Relaxed structures from a DFT study of Hf(OMe)4 adsorbed on hydroxylated monoclinic HfO2(-111), with 2.3 terminal OH and 2.3 bridging OH per nm²

They can include metastable forms and reference structures, such as a clean host or a free molecule. Learned potentials proposed many of the starting structures, and made any amorphous part.

A slab (C4H24Hf37O82), relaxed in r2SCAN+rVV10 with the first 45 atoms held:
147
Lattice="11.8704 0 0 -4.9449 11.0328 0 0 0 35" pbc="T T F"
H 5.751 0.775 5.004
H 0.148 4.439 5
H 6.411 8.122 5.001
O 6.536 0.742 5.556
O 0.933 4.409 5.553
O 7.196 8.091 5.554
H 7.313 2.317 5.789
H 1.708 5.995 5.787
H -3.897 9.674 5.787
O 7.827 3.063 6.194
O 2.221 6.74 6.193
O -3.384 10.418 6.194
O 10.59 0.437 6.717
O 4.985 4.115 6.717
O -0.62 7.793 6.717
O 4.18 0.523 6.891
O -1.425 4.201 6.891
O 4.84 7.878 6.891
O 1.743 1.992 7.309
Hf 9.5 2.307 7.263
O 8.008 5.67 7.308
Hf 3.895 5.984 7.263
O 2.403 9.348 7.307
Hf -1.71 9.662 7.263
Hf 6.26 0.164 7.485
O 8.253 0.694 7.528
Hf 3.756 2.563 7.468
Hf 0.655 3.841 7.484
O 2.648 4.372 7.528
Hf -1.849 6.241 7.467
Hf 6.92 7.519 7.484
O -2.957 8.05 7.527
Hf 4.416 9.918 7.467
Hf 0.508 0.409 7.787
Hf 6.774 4.087 7.787
Hf 1.168 7.764 7.787
O 5.817 2.115 8.188
O 0.213 5.793 8.187
O 6.478 9.47 8.187
O -0.555 2.245 8.378
O 5.71 5.923 8.378
O 0.104 9.6 8.378
O 8.502 3.201 8.729
O 2.897 6.879 8.728
O -2.708 10.556 8.728
O 3.7 2.771 9.431
O -1.91 6.453 9.434
O 4.37 10.13 9.431
O 6.608 0.146 9.791
O 1.01 3.825 9.784
O 7.29 7.513 9.804
O 0.21 0.295 9.946
O 6.471 3.981 9.938
O 0.861 7.662 9.947
Hf 5.493 1.977 10.291
Hf -0.121 5.662 10.304
Hf 6.156 9.33 10.288
Hf -0.266 2.281 10.537
Hf 6.002 5.964 10.543
O 4.221 0.414 10.604
O -1.389 4.082 10.583
O 4.886 7.768 10.576
Hf 0.383 9.637 10.601
O 9.633 1.669 10.691
O 4.032 5.363 10.682
Hf 2.906 7.18 10.746
O -1.593 9.035 10.707
Hf -2.684 10.855 10.749
Hf 8.511 3.487 10.75
Hf 8.356 0.116 10.975
Hf 2.758 3.81 10.969
Hf -2.823 7.448 11.017
O 1.785 1.798 11.346
O 2.431 9.162 11.341
O 8.029 5.463 11.362
O 7.224 1.945 11.501
O 1.637 5.636 11.49
O -3.974 9.319 11.543
O 4.548 2.999 11.842
O -1.076 6.622 11.859
O 5.188 10.292 11.853
O -0.255 2.595 12.556
O 6.004 6.284 12.58
O 0.355 9.903 12.632
O 8.808 3.483 12.899
O 3.255 7.198 12.899
O -2.35 10.908 12.96
O 8.047 0.006 13.075
O 2.429 3.703 13.065
O -3.174 7.34 13.13
Hf 1.493 1.717 13.474
Hf 7.741 5.352 13.498
Hf 2.125 9.042 13.471
Hf -3.623 9.354 13.715
O 0.212 0.155 13.813
O 5.596 1.421 13.828
Hf 7.595 1.928 13.81
Hf 4.498 3.258 13.796
O 0.016 5.044 13.798
Hf 2.002 5.639 13.779
O 0.914 7.448 13.825
Hf 5.14 10.579 13.802
Hf -1.097 6.815 13.902
O 6.31 8.788 13.926
Hf -1.266 3.45 14.03
O 6.512 3.78 13.962
Hf 5.026 7.157 14.066
Hf -0.595 10.914 14.21
O 9.682 1.562 14.428
O 4.055 5.266 14.434
O 9.502 5.241 14.548
O -1.637 8.865 14.471
O 3.254 1.773 14.551
O 3.935 9.008 14.556
O 0.427 2.687 15.116
O 6.691 6.335 15.104
O 1.215 10.04 15.062
H 0.922 3.423 15.528
H 1.712 10.74 15.54
O 7.362 1.408 15.77
O 1.677 5.314 15.789
H 7.3 6.789 15.753
O -3.649 9.62 15.818
O -0.669 7.073 16.051
H 8.187 1.39 16.262
H 2.487 5.277 16.305
H 0.129 6.598 16.337
O -1.113 10.644 16.262
H 6.749 10.967 16.325
Hf -1.888 8.643 16.595
H 6.331 9.235 16.575
C 7.128 9.984 16.636
O 8.496 7.267 16.837
H 5.086 1.054 17.07
H 3.348 1.445 17.085
C 4.08 0.643 17.21
H -2.337 5.52 17.274
H 7.779 5.47 17.549
C 8.672 6.101 17.621
H -4.429 10.06 17.681
H 4.003 0.237 18.221
O -1.431 8.812 18.457
H 8.829 6.365 18.673
H 0.143 9.577 19.548
C -0.757 8.964 19.668
H -0.455 7.988 20.061
H -1.404 9.444 20.409

A slab (C4H24Hf37O82), relaxed in r2SCAN+rVV10 with the first 45 atoms held:
147
Lattice="11.8704 0 0 -4.9449 11.0328 0 0 0 35" pbc="T T F"
H 5.751 0.775 5.004
H 0.148 4.439 5
H 6.411 8.122 5.001
O 6.536 0.742 5.556
O 0.933 4.409 5.553
O 7.196 8.091 5.554
H 7.313 2.317 5.789
H 1.708 5.995 5.787
H -3.897 9.674 5.787
O 7.827 3.063 6.194
O 2.221 6.74 6.193
O -3.384 10.418 6.194
O 10.59 0.437 6.717
O 4.985 4.115 6.717
O -0.62 7.793 6.717
O 4.18 0.523 6.891
O -1.425 4.201 6.891
O 4.84 7.878 6.891
O 1.743 1.992 7.309
Hf 9.5 2.307 7.263
O 8.008 5.67 7.308
Hf 3.895 5.984 7.263
O 2.403 9.348 7.307
Hf -1.71 9.662 7.263
Hf 6.26 0.164 7.485
O 8.253 0.694 7.528
Hf 3.756 2.563 7.468
Hf 0.655 3.841 7.484
O 2.648 4.372 7.528
Hf -1.849 6.241 7.467
Hf 6.92 7.519 7.484
O -2.957 8.05 7.527
Hf 4.416 9.918 7.467
Hf 0.508 0.409 7.787
Hf 6.774 4.087 7.787
Hf 1.168 7.764 7.787
O 5.817 2.115 8.188
O 0.213 5.793 8.187
O 6.478 9.47 8.187
O -0.555 2.245 8.378
O 5.71 5.923 8.378
O 0.104 9.6 8.378
O 8.502 3.201 8.729
O 2.897 6.879 8.728
O -2.708 10.556 8.728
O 3.709 2.767 9.436
O -1.91 6.439 9.427
O 4.353 10.133 9.44
O 6.63 0.158 9.807
O 1.003 3.818 9.787
O 7.269 7.504 9.786
O 0.201 0.308 9.945
O 6.476 3.966 9.946
O 0.868 7.66 9.936
Hf 5.501 1.973 10.296
Hf -0.114 5.651 10.286
Hf 6.134 9.345 10.316
Hf 5.998 5.953 10.534
Hf 0.395 9.643 10.537
O 4.225 0.418 10.596
Hf -0.273 2.28 10.591
O -1.385 4.092 10.623
O 4.879 7.757 10.602
O 9.618 1.678 10.699
O 4.024 5.343 10.67
Hf 2.906 7.158 10.747
O -1.582 9.049 10.673
Hf -2.705 10.861 10.746
Hf 8.521 3.492 10.754
Hf 8.394 0.095 11.031
Hf 2.752 3.79 10.979
Hf -2.852 7.492 10.96
O 8.043 5.468 11.349
O 1.771 1.805 11.351
O 2.432 9.141 11.365
O 1.618 5.614 11.491
O -3.978 9.325 11.495
O 7.239 1.949 11.563
O -1.049 6.7 11.819
O 4.555 2.972 11.861
O 5.189 10.308 11.881
O -0.298 2.532 12.619
O 5.989 6.215 12.562
O 0.393 9.944 12.568
O 3.193 7.133 12.882
O -2.39 10.883 12.907
O 8.828 3.535 12.961
O -3.185 7.387 13.035
O 2.439 3.675 13.079
O 3.107 11.016 13.166
Hf 1.442 1.686 13.496
Hf 7.739 5.384 13.488
Hf 2.132 9.006 13.481
Hf 7.606 1.96 13.774
Hf 4.491 3.216 13.814
O -0.007 5.115 13.775
Hf 1.988 5.598 13.804
Hf -1.107 6.956 13.767
O 6.262 8.726 13.811
Hf -3.624 9.297 13.792
O 5.636 1.413 13.883
O 0.251 0.085 13.982
O 6.517 3.783 13.996
Hf 4.995 7.106 14.034
O 0.91 7.463 13.98
Hf 5.149 10.498 13.956
Hf -0.607 10.836 14.031
Hf -1.268 3.587 14.149
O 4.069 5.229 14.437
O -1.532 8.958 14.41
O 9.682 1.568 14.495
O -2.349 5.484 14.491
O 3.874 8.87 14.518
O 3.269 1.664 14.559
O 0.504 2.72 15.066
O 6.695 6.376 15.098
O 1.079 10.025 15.111
H 1.001 3.43 15.536
H 7.222 7.126 15.478
H 1.642 10.695 15.529
O -3.834 8.659 15.727
O 7.58 1.516 15.839
O 1.724 5.079 15.76
O 5.091 10.594 16.11
O 9.955 3.507 16.187
H -3.004 8.603 16.208
H 2.532 5.056 16.279
H 6.9 1.723 16.486
Hf 9.664 1.514 16.719
H 5.967 8.86 16.807
H -0.597 4.897 16.991
H -2.332 5.33 17.055
H 4.194 8.997 17.07
C 5.146 9.534 17.062
H 0.847 0.047 17.172
C -1.61 4.517 17.152
H 1.455 1.69 17.451
O -0.565 1.436 17.74
C 0.739 0.939 17.803
H 5.338 9.945 18.058
H -1.666 4.094 18.158
O 8.506 1.542 18.305
H 0.997 0.671 18.834
C 8.741 1.501 19.689
H 9.813 1.474 19.915
H 8.27 0.614 20.126
H 8.305 2.383 20.172

A slab (C4H24Hf37O82), relaxed in r2SCAN+rVV10 with the first 45 atoms held:
147
Lattice="11.8704 0 0 -4.9449 11.0328 0 0 0 35" pbc="T T F"
H 5.751 0.775 5.004
H 0.148 4.439 5
H 6.411 8.122 5.001
O 6.536 0.742 5.556
O 0.933 4.409 5.553
O 7.196 8.091 5.554
H 7.313 2.317 5.789
H 1.708 5.995 5.787
H -3.897 9.674 5.787
O 7.827 3.063 6.194
O 2.221 6.74 6.193
O -3.384 10.418 6.194
O 10.59 0.437 6.717
O 4.985 4.115 6.717
O -0.62 7.793 6.717
O 4.18 0.523 6.891
O -1.425 4.201 6.891
O 4.84 7.878 6.891
O 1.743 1.992 7.309
Hf 9.5 2.307 7.263
O 8.008 5.67 7.308
Hf 3.895 5.984 7.263
O 2.403 9.348 7.307
Hf -1.71 9.662 7.263
Hf 6.26 0.164 7.485
O 8.253 0.694 7.528
Hf 3.756 2.563 7.468
Hf 0.655 3.841 7.484
O 2.648 4.372 7.528
Hf -1.849 6.241 7.467
Hf 6.92 7.519 7.484
O -2.957 8.05 7.527
Hf 4.416 9.918 7.467
Hf 0.508 0.409 7.787
Hf 6.774 4.087 7.787
Hf 1.168 7.764 7.787
O 5.817 2.115 8.188
O 0.213 5.793 8.187
O 6.478 9.47 8.187
O -0.555 2.245 8.378
O 5.71 5.923 8.378
O 0.104 9.6 8.378
O 8.502 3.201 8.729
O 2.897 6.879 8.728
O -2.708 10.556 8.728
O 3.707 2.776 9.43
O -1.903 6.444 9.427
O 4.359 10.139 9.439
O 6.632 0.157 9.806
O 1.003 3.82 9.792
O 7.275 7.51 9.781
O 0.201 0.306 9.949
O 6.471 3.971 9.945
O 0.869 7.661 9.938
Hf 5.494 1.974 10.286
Hf -0.109 5.653 10.288
Hf 6.141 9.343 10.31
Hf 5.998 5.961 10.531
Hf 0.398 9.645 10.542
O 4.222 0.412 10.569
Hf -0.277 2.28 10.607
O -1.38 4.09 10.611
O 4.873 7.762 10.568
O 9.618 1.677 10.708
Hf 8.527 3.501 10.747
O 4.03 5.345 10.7
O -1.574 9.046 10.685
Hf -2.701 10.86 10.749
Hf 2.907 7.166 10.751
Hf 8.393 0.09 11.026
Hf 2.749 3.791 10.976
Hf -2.846 7.491 10.957
O 8.048 5.477 11.33
O 1.764 1.806 11.352
O 2.429 9.143 11.368
O 7.237 1.961 11.539
O 1.621 5.622 11.498
O -3.974 9.317 11.501
O 4.512 2.919 11.849
O -1.051 6.681 11.829
O 5.192 10.295 11.885
O 6.021 6.316 12.542
O -0.318 2.518 12.646
O 0.413 9.988 12.575
O 3.209 7.163 12.897
O -2.367 10.88 12.903
O 8.868 3.555 12.953
O -3.169 7.379 13.039
O 8.046 0 13.148
O 2.437 3.684 13.078
Hf 1.456 1.68 13.49
Hf 7.759 5.404 13.457
Hf 2.139 9.036 13.501
Hf 7.579 2.018 13.696
O 6.46 3.847 13.72
Hf 4.473 3.227 13.795
O -0.005 5.102 13.812
Hf 1.993 5.61 13.805
Hf -1.102 6.939 13.779
Hf -3.6 9.296 13.789
O 0.264 0.081 13.946
O 5.652 1.445 13.936
O 6.281 8.733 13.852
Hf 5.17 10.499 13.944
Hf 5.007 7.122 14.033
O 0.911 7.463 13.95
Hf -0.583 10.843 14.058
Hf -1.256 3.571 14.214
O 4.078 5.239 14.425
O -1.516 8.953 14.398
O 9.571 1.532 14.518
O -2.347 5.458 14.531
O 3.273 1.654 14.557
O 3.892 8.915 14.552
O 0.55 2.704 15.071
O 6.697 6.339 15.097
O 1.081 10.016 15.109
H 1.042 3.408 15.547
H 7.236 7.079 15.482
O -3.781 8.614 15.715
O 7.525 2.435 15.772
O 1.75 5.107 15.768
H 1.618 10.479 15.802
O 5.326 10.721 16.13
H 6.154 3.901 16.235
H -2.938 8.558 16.172
O 10.086 3.352 16.27
H 2.572 5.082 16.265
H 5.577 2.203 16.44
C 6.429 2.886 16.545
Hf 9.203 1.398 16.608
H 6.296 9.061 16.864
O 7.604 0.188 17.017
H 9.43 5.17 17.009
H 4.507 9.017 16.974
H -0.684 4.895 17.111
C 5.399 9.646 17.067
C -1.668 4.421 17.201
H 6.694 2.911 17.607
H 2.788 10.518 17.66
H 5.449 10.046 18.084
H -1.78 4.036 18.217
O 9.87 1.532 18.425
H -0.112 2.319 18.726
C 10.977 1.755 19.249
H 11.409 0.803 19.577
H 10.683 2.317 20.141
